Relaxed point defects in YNdN2 (Pna21)

Each is one defect in a periodic cell, named by the atoms that it adds and removes. Nearby atoms may have rearranged, and its site needn't be the most stable one. Unless it was free, the lattice is the bulk crystal's, which may come from another functional.

One N vacancy (N31Nd16Y16), relaxed in r2SCAN:
63
Lattice="7.0786 -8.1962 0 7.0786 8.1962 0 -21.2357 0 10.2491" pbc="T T T"
Nd -0.626 -5.118 2.444
N 4.088 -5.065 2.444
Y 2.984 -3.062 2.443
N 0.645 -3.015 2.443
N -2.871 -1.105 2.443
Y -0.58 -1.082 2.444
N 4.189 -1.05 2.443
Y 6.522 -1.029 2.443
Nd -4.143 1.016 2.443
Nd 2.944 1.024 2.444
N 7.619 0.976 2.443
Nd -0.645 3.109 2.443
N 4.06 3.091 2.444
Y 2.98 5.111 2.443
N 0.634 5.165 2.443
N -0.519 -0.968 4.934
Y -2.997 -5.129 5.007
Nd -6.453 -3.092 5.004
N -4.068 -3.122 4.997
Nd 0.626 -3.069 5.007
N -7.608 -0.982 5.02
Nd -2.907 -1.026 5.005
Y -6.522 1.028 4.979
N -4.193 1.084 5.002
N 2.859 1.085 4.987
N -7.737 3.011 5.006
N -0.653 3.001 4.986
Y -2.982 3.078 5.006
N -4.068 5.085 4.995
Nd -2.929 7.183 5.005
Y 0.547 1.026 5.163
Y -7.636 -1.04 7.51
N -13.628 0.979 7.546
Nd -4.142 1.018 7.537
Nd -7.709 3.097 7.535
N -10.089 -5.077 7.567
Nd -7.709 -5.099 7.601
Y -11.171 -3.07 7.568
N -6.424 -3.011 7.567
N -9.953 -1.085 7.569
N -2.875 -1.085 7.567
Y -14.714 -1.04 7.625
Nd -11.221 1.018 7.599
N -6.549 0.979 7.59
N -10.089 3.12 7.571
Y -11.171 5.127 7.566
N -6.425 5.184 7.569
Y -13.61 -7.17 9.973
N -14.81 -5.195 10.149
N -18.225 -3.111 10.144
Nd -13.531 -3.092 10.131
N -11.147 -3.121 10.142
Nd -17.086 -1.013 10.131
N -14.686 -0.982 10.117
Nd -9.986 -1.026 10.131
N -18.376 1.085 10.148
N -11.272 1.084 10.133
N -14.816 3.012 10.129
Y -17.154 3.067 10.128
Y -10.061 3.078 10.129
Nd -13.531 5.127 10.129
Y -13.601 1.028 10.156
N -14.676 7.228 10.202
